Relaxed point defects in MgB2O4 (P21/c)

Each is one defect in a periodic cell, named by the atoms that it adds and removes. Nearby atoms may have rearranged, and its site needn't be the most stable one. Unless it was free, the lattice is the bulk crystal's, which may come from another functional.

O in place of one B atom (B31Mg16O65, charge -5), loosely relaxed in r2SCAN:
112
Lattice="7.0238 -7.374 -0.029 -7.0238 -7.374 0.029 -6.295 0 -8.5535" pbc="T T T"
O -11.314 -7.806 -8.272
O -4.693 -3.2 -8.274
O -4.69 -10.615 -8.209
O -4.706 -8.014 -8.173
O -5.156 -5.541 -7.958
O -2.888 -4.885 -7.969
O -5.203 -12.909 -7.873
O -9.971 -4.901 -7.92
B -4.243 -4.454 -7.59
B -1.503 -4.468 -7.603
B -4.236 -11.878 -7.475
Mg -6.255 -9.299 -7.483
O 0.581 -7.517 -7.477
B -0.784 -7.007 -7.5
B -8.63 -4.447 -7.509
Mg -6.351 -2.201 -7.496
B -5.098 -14.298 -7.422
B -7.806 -6.867 -7.388
Mg -3.125 -9.242 -7.271
B -5.12 -6.847 -7.321
Mg -10.179 -9.044 -6.989
O -6.447 -7.242 -6.892
O -0.954 -5.645 -6.891
O -7.994 -5.533 -6.862
O -8.618 -7.864 -6.751
O -8.491 -10.645 -6.741
O -1.605 -10.595 -6.7
O -1.662 -7.943 -6.746
O -4.421 -14.366 -6.151
O -4.239 -6.904 -6.116
O -4.186 -4.149 -6.141
O -4.155 -11.595 -6.018
O -4.915 -9.248 -5.994
O -5.002 -1.889 -6.01
O -6.384 -11.145 -5.806
O -6.472 -3.659 -5.797
B -7.704 -10.567 -5.506
Mg -2.873 -5.447 -5.464
B -5.064 -10.623 -5.425
B -0.875 -10.573 -5.418
B -5.101 -3.218 -5.43
B -8.502 -8.23 -5.31
B -1.685 -8.157 -5.282
B -4.352 -8.088 -5.258
B 1.886 -7.939 -5.242
Mg -6.93 -5.599 -5.219
O -7.395 -9.23 -5.066
O 0.605 -7.45 -5.057
Mg 0.028 -5.663 -5.109
O -2.63 -1.531 -5.05
O -3.038 -8.631 -4.924
O -0.864 -9.27 -4.805
Mg -4.153 -13.277 -4.591
O -1.575 -6.839 -4.608
O -1.377 -4.13 -4.563
O -1.328 -11.592 -4.521
O -8.06 -7.027 -4.491
O -4.831 -10.472 -3.991
O -5.029 -7.746 -3.978
O -4.773 -3.219 -4.016
O 2.406 -7.952 -3.943
O -5.602 -5.448 -3.646
O 1.286 -5.271 -3.633
O -3.343 -5.952 -3.518
Mg 0.618 -8.73 -3.373
B -1.695 -13.958 -3.26
O -2.935 -13.383 -3.255
B -2.019 -6.573 -3.256
Mg -3.313 -1.782 -3.281
Mg -6.713 -8.765 -3.213
B -4.666 -6.488 -3.238
B -1.053 -11.493 -3.115
Mg -3.414 -9.288 -3.058
B -5.466 -4.085 -3.077
B -1.183 -4.05 -3.097
B 1.463 -3.981 -3.131
O 0.237 -10.86 -2.826
O 0.11 -3.426 -2.779
O -0.896 -12.873 -2.585
O -1.241 -5.482 -2.586
O -1.697 -0.567 -2.504
O -2.084 -10.661 -2.413
O -2.074 -7.792 -2.435
O -2.192 -3.253 -2.417
O -4.584 -6.779 -1.801
O -4.759 -4.158 -1.767
O 2.229 -4.094 -1.832
O 1.817 -9.194 -1.685
O -5.145 -9.129 -1.722
O 0.153 -7.552 -1.673
Mg 0.73 -5.649 -1.609
O 2.338 -6.811 -1.457
O -6.749 -7.426 -1.411
Mg 3.796 -5.646 -1.359
B -1.196 -7.887 -1.21
Mg -3.081 -5.519 -1.179
B -1.127 -0.553 -1.178
B 1.606 -7.88 -1.076
B -5.357 -7.801 -1.102
Mg 0.151 -12.685 -1.001
B -2.001 -10.339 -0.972
B 2.318 -10.322 -0.962
B -2.05 -2.954 -0.957
B -4.684 -10.291 -0.935
O -1.087 -9.24 -0.627
O -1.064 -1.91 -0.638
O -3.323 -9.917 -0.543
O 3.668 -9.866 -0.547
O 5.15 -6.965 -0.371
O -1.522 -11.581 -0.287
O -1.727 -6.898 -0.278
O -1.654 -4.158 -0.254

O in place of one B atom (B31Mg16O65, charge +2, atomic moments summing to 0.9 μB), loosely relaxed in r2SCAN:
112
Lattice="7.0238 -7.374 -0.029 -7.0238 -7.374 0.029 -6.295 0 -8.5535" pbc="T T T"
O -4.699 -10.596 -8.28
O -4.686 -3.229 -8.273
O -4.613 -7.942 -8.24
O -11.409 -7.819 -8.214
O -5.239 -12.883 -7.859
O -5.237 -5.557 -7.935
O -9.978 -4.898 -7.894
O -2.935 -4.892 -7.947
B -4.277 -4.477 -7.567
B -8.61 -4.401 -7.562
B -1.569 -4.42 -7.584
B -4.285 -11.821 -7.525
Mg -6.269 -9.408 -7.494
B -0.857 -6.947 -7.471
Mg -6.249 -2.074 -7.492
B -5.096 -14.253 -7.369
Mg -10.109 -9.193 -7.378
B -7.89 -6.921 -7.393
Mg -3.11 -9.207 -7.323
B -5.164 -6.893 -7.343
O 0.532 -7.393 -7.097
O -6.546 -7.363 -6.987
O -0.999 -5.568 -6.89
O -1.601 -10.576 -6.761
O -1.757 -7.848 -6.759
O -8.039 -5.545 -6.837
O -8.587 -10.579 -6.743
O -8.831 -7.824 -6.691
O -4.385 -14.25 -6.072
O -4.193 -11.526 -6.073
O -4.398 -6.897 -6.099
O -4.228 -4.232 -6.114
O -4.812 -1.916 -6.059
O -4.942 -9.248 -5.99
O -6.463 -3.639 -5.852
O -6.472 -11.08 -5.743
Mg -2.778 -12.89 -5.62
B -7.855 -10.572 -5.458
B -0.829 -10.551 -5.512
Mg 0.425 -5.839 -5.487
Mg -2.806 -5.529 -5.532
B -5.113 -10.599 -5.408
Mg -6.556 -5.694 -5.445
B -5.085 -3.272 -5.444
B -8.718 -8.147 -5.269
B -4.379 -8.107 -5.264
B -1.669 -8.129 -5.314
B -4.389 -0.738 -5.296
O -7.763 -9.197 -4.927
O -0.738 -9.218 -4.941
O -3.006 -8.567 -4.914
O -3.041 -1.076 -4.79
O -1.429 -11.553 -4.594
O -1.228 -6.888 -4.597
O -8.299 -6.834 -4.589
O -1.487 -4.143 -4.571
O 1.623 -8.072 -4.276
O -4.895 -10.498 -3.958
O -5.083 -7.852 -3.982
O -4.881 -3.264 -4.011
O -4.115 -13.187 -3.716
O -3.315 -6.188 -3.701
O 1.587 -5.46 -3.722
O -5.626 -5.569 -3.612
B -4.635 -6.623 -3.269
B -1.95 -6.639 -3.323
B -1.219 -11.499 -3.182
Mg -6.609 -9.094 -3.25
Mg 0.2 -9.044 -3.151
B -8.426 -6.761 -3.221
B -1.233 -4.15 -3.151
B -5.496 -4.222 -3.077
B 1.56 -4.077 -3.051
Mg -3.527 -2.029 -3.118
Mg -3.476 -9.194 -3.044
O 0.172 -3.772 -2.765
O 0.139 -11.127 -2.732
O 3.149 -7.111 -2.727
O -1.494 -12.916 -2.614
O -1.418 -5.506 -2.568
O -1.475 -0.562 -2.558
O -2.109 -10.591 -2.476
O -1.911 -7.863 -2.488
O -2.074 -3.182 -2.448
O -4.49 -6.911 -1.83
O -4.715 -4.161 -1.812
O 2.326 -4.134 -1.834
O -5.326 -9.165 -1.672
O 1.723 -9.179 -1.749
O 0.215 -7.369 -1.553
O 2.562 -6.868 -1.533
O -6.73 -7.239 -1.285
B -1.195 -7.864 -1.208
Mg -3.194 -5.545 -1.205
Mg 3.943 -5.438 -1.218
B 1.459 -7.919 -1.086
B -5.396 -7.779 -1.084
B -1.028 -0.492 -1.132
Mg 0.035 -12.598 -1.007
B -4.731 -10.305 -0.966
B -2.017 -10.281 -1.026
B 2.311 -10.333 -0.999
Mg -0.122 -5.347 -1.007
B -1.998 -2.894 -1.003
O 3.671 -9.822 -0.664
O -1.052 -9.219 -0.675
O -3.347 -9.829 -0.647
O -1.013 -1.854 -0.619
O 5.197 -6.93 -0.356
O -1.603 -11.529 -0.31
O -1.788 -6.886 -0.285
O -1.623 -4.148 -0.287

O in place of one B atom (B31Mg16O65, charge -2, atomic moments summing to 0.9 μB), loosely relaxed in r2SCAN:
112
Lattice="7.0238 -7.374 -0.029 -7.0238 -7.374 0.029 -6.295 0 -8.5535" pbc="T T T"
O -4.689 -10.589 -8.267
O -4.5 -7.854 -8.28
O -11.571 -7.847 -8.274
O -4.729 -3.248 -8.095
O -5.231 -12.886 -7.909
O -9.963 -4.9 -7.907
O -2.938 -4.908 -7.885
O -5.237 -5.553 -7.839
Mg -6.064 -1.957 -7.693
Mg -10.236 -9.286 -7.568
B -1.584 -4.4 -7.592
B -4.277 -11.83 -7.547
Mg -6.227 -9.396 -7.453
B -8.599 -4.401 -7.537
B -4.315 -4.408 -7.492
B -5.119 -14.248 -7.378
B -0.868 -6.962 -7.392
B -7.854 -6.934 -7.37
Mg -3.107 -9.175 -7.305
B -5.098 -6.883 -7.32
O 0.513 -7.356 -7.04
O -6.489 -7.373 -6.941
O -1.019 -5.566 -6.857
O -8.618 -10.562 -6.755
O -8.041 -5.552 -6.809
O -1.607 -10.596 -6.712
O -1.755 -7.871 -6.665
O -8.801 -7.846 -6.728
O -4.367 -14.272 -6.11
O -4.207 -11.566 -6.095
O -4.266 -6.95 -6.115
O -4.866 -9.273 -5.977
O -4.206 -4.219 -6.002
O -4.918 -1.874 -5.984
O -6.487 -11.052 -5.813
O -6.464 -3.688 -5.751
Mg -2.81 -12.888 -5.535
B -7.894 -10.554 -5.489
B -0.788 -10.561 -5.473
Mg -2.826 -5.535 -5.536
B -5.104 -10.632 -5.418
Mg 0.347 -5.798 -5.435
B -5.093 -3.242 -5.404
B -8.715 -8.138 -5.288
Mg -6.701 -5.697 -5.286
B -4.361 -0.743 -5.278
B -1.668 -8.17 -5.213
B -4.314 -8.117 -5.217
O -7.751 -9.204 -4.946
O -0.696 -9.227 -4.895
O -3.002 -1.179 -4.874
O -2.994 -8.6 -4.782
O -1.393 -11.568 -4.552
O -1.555 -4.144 -4.62
O -8.267 -6.893 -4.542
O -1.209 -6.911 -4.543
O -4.944 -10.603 -3.984
O -5.112 -7.772 -4.047
O 1.946 -7.847 -4.015
O -4.886 -3.152 -3.956
O 1.356 -5.56 -3.756
O -3.337 -13.539 -3.729
O -3.281 -6.19 -3.671
O -5.537 -5.497 -3.655
B -1.979 -13.988 -3.301
Mg -6.563 -9.036 -3.329
B -4.627 -6.59 -3.278
B -1.922 -6.639 -3.269
B 2.364 -6.593 -3.332
Mg 0.363 -9.079 -3.188
B 1.319 -4.199 -3.232
B -1.32 -4.102 -3.187
B -1.172 -11.497 -3.123
B -5.431 -4.179 -3.056
Mg -3.515 -1.818 -3.054
O 0.022 -3.637 -2.949
O 0.23 -11.156 -2.69
Mg -3.611 -9.417 -2.666
O -1.412 -5.453 -2.553
O -1.456 -12.846 -2.541
O -1.866 -10.435 -2.474
O -1.986 -0.435 -2.451
O -1.877 -7.807 -2.41
O -2.185 -3.179 -2.446
O -3.881 -11.461 -1.855
O 2.498 -6.868 -1.873
O 1.805 -4.339 -1.853
O -5.392 -9.019 -1.835
O -4.587 -6.803 -1.827
O -4.645 -4.137 -1.797
O 1.772 -9.164 -1.727
O 0.263 -7.278 -1.541
O -6.901 -7.231 -1.423
B -5.513 -7.802 -1.217
B -1.082 -7.812 -1.184
B 1.589 -7.777 -1.163
Mg -3.166 -5.566 -1.208
B -1.187 -0.466 -1.2
Mg 0.012 -12.622 -1.078
Mg 3.918 -5.694 -1.085
B 2.329 -10.31 -0.988
B -1.86 -10.198 -1.004
Mg -0.002 -5.248 -0.965
B -2.03 -2.888 -1.003
O -3.095 -9.636 -0.696
O -1.056 -1.834 -0.696
O 3.674 -9.823 -0.585
O -0.84 -9.165 -0.649
O -1.541 -11.497 -0.265
O -1.719 -6.857 -0.251
O -1.608 -4.131 -0.272
O 5.139 -6.964 -0.249

O in place of one B atom (B31Mg16O65, charge -4, atomic moments summing to 0.9 μB), loosely relaxed in r2SCAN:
112
Lattice="7.0238 -7.374 -0.029 -7.0238 -7.374 0.029 -6.295 0 -8.5535" pbc="T T T"
O -4.679 -10.603 -8.255
O -4.69 -3.2 -8.267
O -4.624 -7.999 -8.182
O -11.383 -7.807 -8.226
O -5.18 -5.54 -7.957
O -2.911 -4.892 -7.954
O -5.236 -12.887 -7.898
O -9.979 -4.916 -7.932
B -4.266 -4.461 -7.577
B -1.532 -4.468 -7.59
B -4.239 -11.868 -7.509
Mg -6.214 -9.321 -7.535
B -0.854 -6.998 -7.484
B -8.629 -4.462 -7.521
Mg -6.308 -2.171 -7.496
B -5.159 -14.261 -7.407
B -7.854 -6.894 -7.397
Mg -3.142 -9.257 -7.312
O 0.507 -7.495 -7.319
B -5.145 -6.857 -7.342
Mg -10.131 -9.151 -7.067
O -6.49 -7.327 -7.013
O -0.984 -5.636 -6.872
O -7.981 -5.548 -6.869
O -1.756 -7.919 -6.757
O -8.518 -10.638 -6.738
O -1.621 -10.606 -6.725
O -8.694 -7.85 -6.705
O -4.569 -14.241 -6.117
O -4.143 -11.547 -6.059
O -4.329 -6.873 -6.095
O -4.191 -4.132 -6.128
O -4.931 -9.228 -6.005
O -4.929 -1.839 -6.015
O -6.383 -11.133 -5.829
O -6.465 -3.592 -5.827
B -7.704 -10.582 -5.505
B -0.886 -10.558 -5.458
Mg -2.862 -5.452 -5.463
B -5.071 -10.595 -5.445
B -5.089 -3.177 -5.433
B -8.52 -8.213 -5.28
B -1.752 -8.155 -5.298
B -4.402 -8.064 -5.253
B 2.012 -7.948 -5.224
Mg -6.928 -5.578 -5.208
O -7.429 -9.231 -5.052
Mg 0.153 -5.788 -5.143
O -2.629 -1.587 -4.97
O -0.91 -9.256 -4.861
O -3.083 -8.574 -4.888
Mg -3.969 -13.106 -4.663
O 0.79 -7.613 -4.647
O -1.5 -6.858 -4.634
O -1.358 -4.156 -4.574
O -1.315 -11.582 -4.542
O -8.117 -7.007 -4.502
O 2.849 -7.837 -4.111
O -4.816 -10.457 -4.009
O -5.086 -7.738 -3.969
O -4.801 -3.147 -4.014
O -5.552 -5.418 -3.679
O 1.368 -5.272 -3.691
O -3.314 -6.013 -3.53
B -1.975 -6.602 -3.275
B -1.701 -13.938 -3.235
O -2.905 -13.283 -3.185
Mg 0.379 -8.881 -3.225
Mg -6.715 -8.805 -3.191
B -4.667 -6.499 -3.237
B -1.049 -11.508 -3.126
B -5.528 -11.368 -3.132
B -5.445 -4.079 -3.088
B -1.15 -4.086 -3.121
Mg -3.312 -1.856 -3.142
Mg -3.425 -9.285 -3.044
O 0.24 -10.872 -2.817
O 0.14 -3.466 -2.797
O -0.832 -12.884 -2.631
O -1.207 -5.516 -2.605
O -2.013 -7.836 -2.466
O -1.701 -0.556 -2.49
O -2.075 -10.665 -2.425
O -2.144 -3.285 -2.42
O -4.596 -6.784 -1.793
O -4.714 -4.138 -1.806
O 2.238 -4.089 -1.84
O 1.829 -9.171 -1.739
O -5.18 -9.122 -1.702
Mg 0.727 -5.64 -1.651
O 0.139 -7.538 -1.573
O 2.32 -6.81 -1.53
O -6.771 -7.405 -1.355
Mg 3.751 -5.629 -1.324
B -1.223 -7.895 -1.18
Mg -3.093 -5.526 -1.196
B -1.135 -0.551 -1.162
B 1.605 -7.862 -1.081
B -5.384 -7.79 -1.075
Mg 0.061 -12.712 -0.975
B -2.011 -10.354 -0.983
B 2.335 -10.316 -1.002
B -2.023 -2.975 -0.961
B -4.704 -10.293 -0.943
O -3.332 -9.907 -0.56
O 3.682 -9.855 -0.599
O -1.092 -9.267 -0.63
O -1.052 -1.912 -0.627
O 5.144 -6.956 -0.358
O -1.562 -11.599 -0.29
O -1.847 -6.948 -0.279
O -1.656 -4.178 -0.263

Mg in place of one O atom (B32Mg17O63, charge +2), loosely relaxed in r2SCAN:
112
Lattice="7.0238 -7.374 -0.029 -7.0238 -7.374 0.029 -6.295 0 -8.5535" pbc="T T T"
O -4.69 -10.679 -8.295
O -4.497 -7.89 -8.335
O -4.697 -3.275 -8.294
O -11.594 -7.926 -8.225
O -2.974 -4.936 -7.978
O -5.247 -5.586 -7.899
O -9.967 -5.012 -7.855
O -5.227 -12.974 -7.809
Mg -6.205 -9.441 -7.601
B -4.299 -4.512 -7.562
B -1.634 -4.445 -7.602
Mg -6.179 -2.037 -7.59
B -4.282 -11.891 -7.541
B -8.6 -4.45 -7.522
Mg -3.115 -9.141 -7.411
B -0.864 -6.966 -7.393
B -7.798 -6.949 -7.418
B -5.113 -6.934 -7.366
Mg -10.143 -9.242 -7.341
B -5.135 -14.353 -7.244
O -6.483 -7.447 -7.023
O 0.503 -7.397 -6.953
O -1.07 -5.587 -6.862
O -7.998 -5.59 -6.834
O -8.669 -10.609 -6.745
O -1.666 -10.647 -6.666
O -1.76 -7.909 -6.706
O -8.808 -7.805 -6.731
O -4.189 -11.613 -6.052
O -4.304 -7.004 -6.119
O -4.204 -4.231 -6.107
O -4.872 -1.921 -6.059
O -4.916 -9.316 -6.019
O -6.508 -11.09 -5.863
Mg -9.971 -6.135 -5.929
O -6.437 -3.655 -5.947
B -5.209 -10.658 -5.462
B -7.889 -10.598 -5.5
B -0.705 -10.567 -5.542
Mg -2.847 -5.562 -5.517
B -5.087 -3.272 -5.464
B -4.414 -0.71 -5.412
B -8.665 -8.173 -5.272
B -4.38 -8.181 -5.259
B -1.651 -8.199 -5.266
Mg -6.765 -5.687 -5.266
Mg 0.214 -5.743 -5.317
O -3.014 -1.146 -4.958
O -7.762 -9.258 -4.942
O -0.675 -9.25 -4.93
O -2.998 -8.739 -4.823
O -1.282 -6.946 -4.569
O -1.446 -4.209 -4.589
O -1.226 -11.594 -4.538
Mg -3.014 -10.878 -4.524
O -8.213 -6.954 -4.542
O 1.92 -7.789 -4.167
O -4.909 -10.606 -4.017
O -5.091 -7.881 -3.995
O -4.973 -3.194 -4.008
O -3.308 -13.501 -3.838
O -3.332 -6.216 -3.669
O 1.39 -5.538 -3.693
O -5.605 -5.556 -3.615
B 2.373 -6.591 -3.403
B -1.956 -14.012 -3.345
Mg 0.516 -9.08 -3.309
B -4.672 -6.622 -3.286
B -1.954 -6.649 -3.291
Mg -6.711 -9.026 -3.213
B -1.106 -11.549 -3.073
B 1.472 -4.22 -3.096
B -1.231 -4.139 -3.145
Mg -3.467 -1.866 -3.11
B -5.477 -4.225 -3.033
O 0.134 -3.705 -2.782
Mg -3.596 -8.842 -2.672
O -1.433 -12.894 -2.556
O 0.191 -11.141 -2.596
O -1.419 -5.502 -2.567
O -2.125 -10.588 -2.547
O -2.114 -3.198 -2.457
O -1.987 -0.468 -2.477
O -1.94 -7.829 -2.437
O 2.498 -6.924 -1.959
O 2.287 -4.195 -1.873
O 1.816 -9.226 -1.775
O -4.537 -6.993 -1.823
O -4.627 -4.197 -1.838
O -5.382 -9.229 -1.683
O 0.237 -7.44 -1.614
O -6.847 -7.373 -1.516
B -1.124 -7.897 -1.23
B 1.604 -7.845 -1.23
Mg -3.183 -5.583 -1.218
Mg 3.806 -5.619 -1.236
B -1.208 -0.506 -1.211
B -2.045 -10.306 -1.051
B -5.528 -7.846 -1.11
B -4.774 -10.385 -0.998
B 2.352 -10.379 -1.021
Mg -0.12 -5.415 -1
B -2.022 -2.934 -1.001
Mg -0.137 -12.776 -0.94
O -3.386 -9.824 -0.71
O -1.077 -9.253 -0.686
O -1.075 -1.853 -0.665
O 3.678 -9.903 -0.599
O -1.663 -11.541 -0.314
O -1.698 -6.882 -0.295
O 5.235 -6.912 -0.284
O -1.615 -4.163 -0.251

Mg in place of one O atom (B32Mg17O63, charge +4), loosely relaxed in r2SCAN:
112
Lattice="7.0238 -7.374 -0.029 -7.0238 -7.374 0.029 -6.295 0 -8.5535" pbc="T T T"
O -4.517 -7.863 -8.277
O -11.456 -7.823 -8.299
O -4.661 -3.224 -8.299
O -4.57 -10.579 -8.239
Mg -6.447 -10.125 -7.954
O -5.221 -12.875 -7.949
O -5.173 -5.528 -7.945
O -9.957 -4.94 -7.889
O -2.864 -4.885 -7.928
B -4.24 -11.864 -7.593
B -4.247 -4.444 -7.561
B -1.516 -4.424 -7.572
Mg -2.982 -9.065 -7.478
B -8.609 -4.416 -7.55
Mg -6.204 -2.076 -7.523
B -5.074 -14.244 -7.412
Mg -10.129 -9.163 -7.362
B -0.773 -6.899 -7.415
B -5.037 -6.845 -7.365
B -7.825 -6.929 -7.347
O 0.585 -7.388 -7.086
O -6.415 -7.293 -6.858
O -1.628 -10.586 -6.754
O -8.04 -5.558 -6.819
O -0.884 -5.529 -6.827
O -8.591 -10.583 -6.665
O -8.709 -7.893 -6.662
O -1.655 -7.843 -6.736
O -4.167 -6.825 -6.17
O -4.344 -14.249 -6.124
O -4.209 -11.599 -6.077
O -4.174 -4.152 -6.108
O -6.273 -10.464 -6.009
O -4.855 -1.859 -6.039
O -6.447 -3.609 -5.907
Mg -2.657 -5.34 -5.627
Mg -2.779 -12.914 -5.508
B -0.802 -10.556 -5.531
B -5.077 -3.215 -5.451
B -5.131 -10.947 -5.35
B -7.907 -10.513 -5.41
Mg -6.224 -8.518 -5.405
B -1.607 -8.191 -5.316
Mg -6.81 -5.515 -5.264
B -4.362 -0.727 -5.287
B -8.767 -8.094 -5.205
Mg 0.551 -6.338 -5.241
O -3.028 -8.609 -4.998
B -3.899 -7.473 -4.957
O -0.713 -9.247 -4.929
O -3.034 -1.152 -4.835
O -7.849 -9.229 -4.718
O -1.337 -11.586 -4.582
O -1.198 -4.219 -4.574
O -1.201 -6.982 -4.546
O -8.251 -6.894 -4.526
O -5.079 -7.789 -4.088
O 1.858 -7.8 -4.096
O -5.004 -10.622 -4.026
O -3.363 -6.404 -3.968
O -4.931 -3.157 -3.996
O -3.305 -13.578 -3.669
O 1.455 -5.55 -3.654
O -5.607 -5.492 -3.637
B -1.948 -14.012 -3.267
B -1.96 -6.719 -3.33
B -4.778 -6.576 -3.258
B 2.389 -6.626 -3.294
Mg 0.429 -9.09 -3.249
B -1.2 -11.519 -3.128
Mg -3.55 -9.331 -3.099
B -1.187 -4.222 -3.113
B 1.521 -4.269 -3.011
B -5.486 -4.15 -3.048
Mg -3.491 -1.859 -2.996
O 0.16 -11.1 -2.675
O -1.633 -5.521 -2.597
Mg -0.162 -1.914 -2.632
O -1.418 -12.874 -2.54
O -2.127 -10.597 -2.495
O 0.163 -3.925 -2.545
O -1.982 -3.142 -2.507
O -2.044 -7.841 -2.447
O -1.923 -0.478 -2.43
O -4.567 -6.867 -1.889
O 2.478 -6.948 -1.869
O 2.398 -4.16 -1.866
O -4.653 -4.152 -1.828
O -5.298 -9.201 -1.748
O 1.727 -9.21 -1.72
O 0.189 -7.385 -1.615
O -6.819 -7.376 -1.487
B -1.173 -7.866 -1.242
B -5.444 -7.826 -1.165
B 1.543 -7.833 -1.171
Mg 3.79 -5.596 -1.235
Mg -0.038 -12.759 -1.107
B -2.049 -10.261 -1.083
Mg -3.189 -5.64 -1.132
B -1.19 -0.437 -1.149
B -4.699 -10.34 -0.991
B 2.358 -10.327 -1.029
Mg -0.134 -5.405 -0.988
B -2.001 -2.934 -1.013
O -1.084 -9.208 -0.76
O 3.714 -9.808 -0.727
O -1.024 -1.847 -0.674
O -3.347 -9.853 -0.632
O 5.236 -6.856 -0.282
O -1.631 -4.161 -0.295
O -1.488 -11.446 -0.232
O -1.694 -6.89 -0.234

Mg in place of one O atom (B32Mg17O63, charge -2), loosely relaxed in r2SCAN:
112
Lattice="7.0238 -7.374 -0.029 -7.0238 -7.374 0.029 -6.295 0 -8.5535" pbc="T T T"
O -11.67 -8 -8.265
O -4.461 -7.745 -8.293
O -4.199 -10.231 -8.157
O -4.604 -3.269 -8.25
Mg -6.172 -12.303 -7.956
O -5.303 -5.497 -7.889
O -2.971 -5.078 -7.787
Mg -5.996 -9.421 -7.687
O -10.019 -4.894 -7.704
Mg -2.845 -9.011 -7.564
B -1.647 -4.439 -7.562
Mg -6.124 -2.052 -7.573
B -4.29 -4.511 -7.51
B -8.623 -4.406 -7.525
B -7.855 -6.956 -7.399
B -0.804 -7.01 -7.404
B -5.171 -6.854 -7.354
B -5.264 -14.264 -7.346
B -4.298 -11.51 -7.332
Mg -10.125 -9.16 -7.319
O -6.507 -7.419 -7.136
O 0.432 -7.592 -6.924
O -0.855 -5.561 -6.941
O -1.479 -10.517 -6.817
O -7.985 -5.558 -6.845
O -8.636 -10.647 -6.673
O -8.747 -7.875 -6.692
O -1.849 -7.699 -6.645
O -4.294 -14.397 -6.132
O -4.455 -6.875 -6.066
O -4.225 -4.232 -6.07
O -4.833 -1.928 -6.006
O -4.026 -11.231 -5.896
O -5.137 -9.18 -5.87
O -6.441 -3.639 -5.756
Mg -2.984 -12.898 -5.643
O -6.455 -11.149 -5.575
B -0.808 -10.52 -5.504
Mg -2.839 -5.565 -5.522
B -7.821 -10.632 -5.416
B -5.054 -3.247 -5.414
B -5.127 -10.542 -5.305
B -4.451 -8.093 -5.252
Mg 0.45 -5.808 -5.348
B -4.304 -0.78 -5.27
B -8.645 -8.187 -5.247
B -1.723 -8.118 -5.243
Mg -6.803 -5.613 -5.227
O -7.737 -9.278 -4.873
O -0.769 -9.188 -4.922
O -3.064 -8.562 -4.882
O -2.954 -1.238 -4.861
O -1.422 -11.548 -4.627
O -1.443 -4.252 -4.551
O -8.196 -6.956 -4.542
O -1.247 -6.901 -4.523
O 1.97 -7.866 -4.024
O -4.753 -3.201 -3.999
O -4.944 -10.505 -3.853
O -5.1 -7.812 -3.938
O -3.28 -13.574 -3.738
O -3.334 -6.195 -3.664
O 1.505 -5.543 -3.656
O -5.593 -5.502 -3.532
B -1.936 -14.026 -3.344
B -1.978 -6.647 -3.26
B 2.427 -6.621 -3.316
B -1.185 -11.481 -3.181
Mg -6.554 -9.15 -3.239
Mg 0.366 -8.956 -3.248
B -4.63 -6.628 -3.241
B -1.191 -4.216 -3.134
B -5.418 -4.072 -3.07
Mg -3.468 -9.27 -3.041
B 1.573 -4.231 -3.022
Mg -3.403 -1.885 -3.031
O 0.208 -10.968 -2.942
O -1.368 -12.871 -2.639
O 0.191 -3.85 -2.637
O -2.067 -10.567 -2.476
O -1.973 -7.872 -2.451
O -1.451 -5.536 -2.522
O -1.997 -3.203 -2.525
O -2.015 -0.449 -2.457
O 2.488 -6.873 -1.869
O -4.596 -6.918 -1.78
O 2.412 -4.211 -1.796
O -4.615 -4.037 -1.808
O -5.239 -9.268 -1.705
O 1.694 -9.135 -1.712
O -6.845 -7.63 -1.732
Mg -6.616 -5.671 -1.71
O 0.178 -7.345 -1.525
B -1.211 -7.891 -1.193
B 1.568 -7.761 -1.17
Mg 3.938 -5.643 -1.182
B -1.173 -0.58 -1.247
B -5.499 -7.933 -1.132
B -1.961 -2.927 -1.096
B -4.65 -10.369 -0.962
B -2.026 -10.309 -1.006
B 2.42 -10.198 -1.008
Mg -3.357 -5.563 -1.012
Mg -0.16 -5.359 -1.007
O 3.802 -9.637 -0.91
O -1.052 -9.24 -0.666
O -0.971 -1.945 -0.691
O -3.332 -9.785 -0.626
O -1.854 -11.561 -0.303
O 5.202 -7.087 -0.275
O -1.857 -6.916 -0.277
O -1.752 -4.198 -0.334
